Relaxed crystal structures

CrVF5 (C2/c), relaxed in r2SCAN+U:
{"group": "C2/c", "cell": {"a": 7.882, "b": 7.457, "c": 7.15, "beta": 119.32}, "sites": [["Cr", "4c", 0.25, 0.25, 0], ["V", "4d", 0.25, 0.25, 0.5], ["F", "4e", 0, 0.1786, 0.25], ["F", "8f", 0.1358, 0.2227, 0.6839], ["F", "8f", 0.1769, 0.4969, 0.457]]}
